Relaxed crystal structures

BaZrN2 (R-3m), relaxed in r2SCAN+rVV10:
{"group": "R-3m", "cell": {"a": 3.404, "c": 18.866}, "sites": [["Ba", "3a", 0, 0, 0], ["Zr", "3b", 0, 0, 0.5], ["N", "6c", 0, 0, 0.2285]]}

BaMgZr2S6 (P-31m), relaxed in r2SCAN+rVV10:
{"group": "P-31m", "cell": {"a": 6.414, "c": 7.441}, "sites": [["Ba", "1b", 0, 0, 0.5], ["Mg", "1a", 0, 0, 0], ["Zr", "2c", "1/3", "2/3", 0], ["S", "6k", 0.3402, 0, 0.1942]]}

BaMgZr2Se6 (P-31m), relaxed in r2SCAN+rVV10:
{"group": "P-31m", "cell": {"a": 6.681, "c": 7.71}, "sites": [["Ba", "1b", 0, 0, 0.5], ["Mg", "1a", 0, 0, 0], ["Zr", "2c", "1/3", "2/3", 0], ["Se", "6k", 0.3422, 0, 0.2002]]}

BaSc2ZrS6 (P312), relaxed in r2SCAN+rVV10:
{"group": "P312", "cell": {"a": 6.396, "c": 7.555}, "sites": [["Ba", "1b", 0, 0, 0.5], ["Sc", "1a", 0, 0, 0], ["Zr", "1c", "1/3", "2/3", 0], ["Sc", "1e", "2/3", "1/3", 0], ["S", "6l", 0.3339, -0.0017, 0.1913]]}

BaSc2ZrSe6 (P312), relaxed in r2SCAN+rVV10:
{"group": "P312", "cell": {"a": 6.657, "c": 7.828}, "sites": [["Ba", "1b", 0, 0, 0.5], ["Sc", "1a", 0, 0, 0], ["Zr", "1c", "1/3", "2/3", 0], ["Sc", "1e", "2/3", "1/3", 0], ["Se", "6l", 0.3357, -0.0013, 0.1968]]}

BaSc2ZrTe6 (P312), relaxed in r2SCAN+rVV10:
{"group": "P312", "cell": {"a": 7.148, "c": 8.314}, "sites": [["Ba", "1b", 0, 0, 0.5], ["Sc", "1a", 0, 0, 0], ["Zr", "1c", "1/3", "2/3", 0], ["Sc", "1e", "2/3", "1/3", 0], ["Te", "6l", 0.3379, -0.001, 0.2037]]}

BaSc2ZrSe6 (R-3), relaxed in r2SCAN+rVV10:
{"group": "R-3", "cell": {"a": 6.674, "c": 23.449}, "sites": [["Ba", "3b", 0, 0, 0.5], ["Zr", "3a", 0, 0, 0], ["Sc", "6c", 0, 0, 0.33], ["Se", "18f", 0.3293, -0.0025, 0.0654]]}
